Relaxed structures from a DFT study of gaseous GeMe3(NMe2); name: (dimethylamino)trimethylgermane

They can include metastable forms and fragments. An ion may have rearranged or come apart. Learned potentials proposed many of the starting structures.

The neutral form of GeMe3(NMe2) (5 C, 1 Ge, 15 H and 1 N atoms, singlet), relaxed in ωB97X-D3(BJ):
22
pbc="F F F"
Ge -0.221 0.096 -0.637
C -2.055 0.73 -0.815
H -2.758 0.089 -0.264
H -2.35 0.724 -1.875
H -2.143 1.758 -0.434
C 0.974 1.089 -1.811
H 0.583 1.076 -2.84
H 1.982 0.65 -1.827
H 1.052 2.136 -1.482
C -0.13 -1.816 -1.046
H -0.786 -2.39 -0.374
H -0.448 -2.007 -2.083
H 0.898 -2.191 -0.928
C -0.554 -0.109 2.144
N 0.315 0.418 1.108
C 1.714 0.165 1.398
H -0.314 0.353 3.119
H -0.468 -1.21 2.275
H -1.606 0.123 1.921
H 1.998 0.632 2.358
H 1.961 -0.917 1.474
H 2.355 0.603 0.618

The cation of GeMe3(NMe2) (5 C, 1 Ge, 15 H and 1 N atoms, charge +1, doublet), relaxed in ωB97X-D3(BJ):
22
pbc="F F F"
Ge -0.276 -0.016 -0.822
C -1.93 0.965 -0.635
H -2.628 0.462 0.049
H -2.41 1.024 -1.624
H -1.747 1.99 -0.282
C 1.099 0.878 -1.833
H 0.758 0.954 -2.878
H 2.043 0.314 -1.831
H 1.278 1.899 -1.467
C -0.466 -1.906 -1.169
H -1.195 -2.375 -0.493
H -0.83 -2.033 -2.2
H 0.5 -2.425 -1.082
C -0.349 -0.647 2.091
N 0.404 -0.004 1.046
C 1.606 0.687 1.431
H -0.528 0.064 2.916
H 0.249 -1.481 2.503
H -1.303 -1.034 1.711
H 1.366 1.765 1.527
H 1.99 0.327 2.396
H 2.368 0.593 0.645
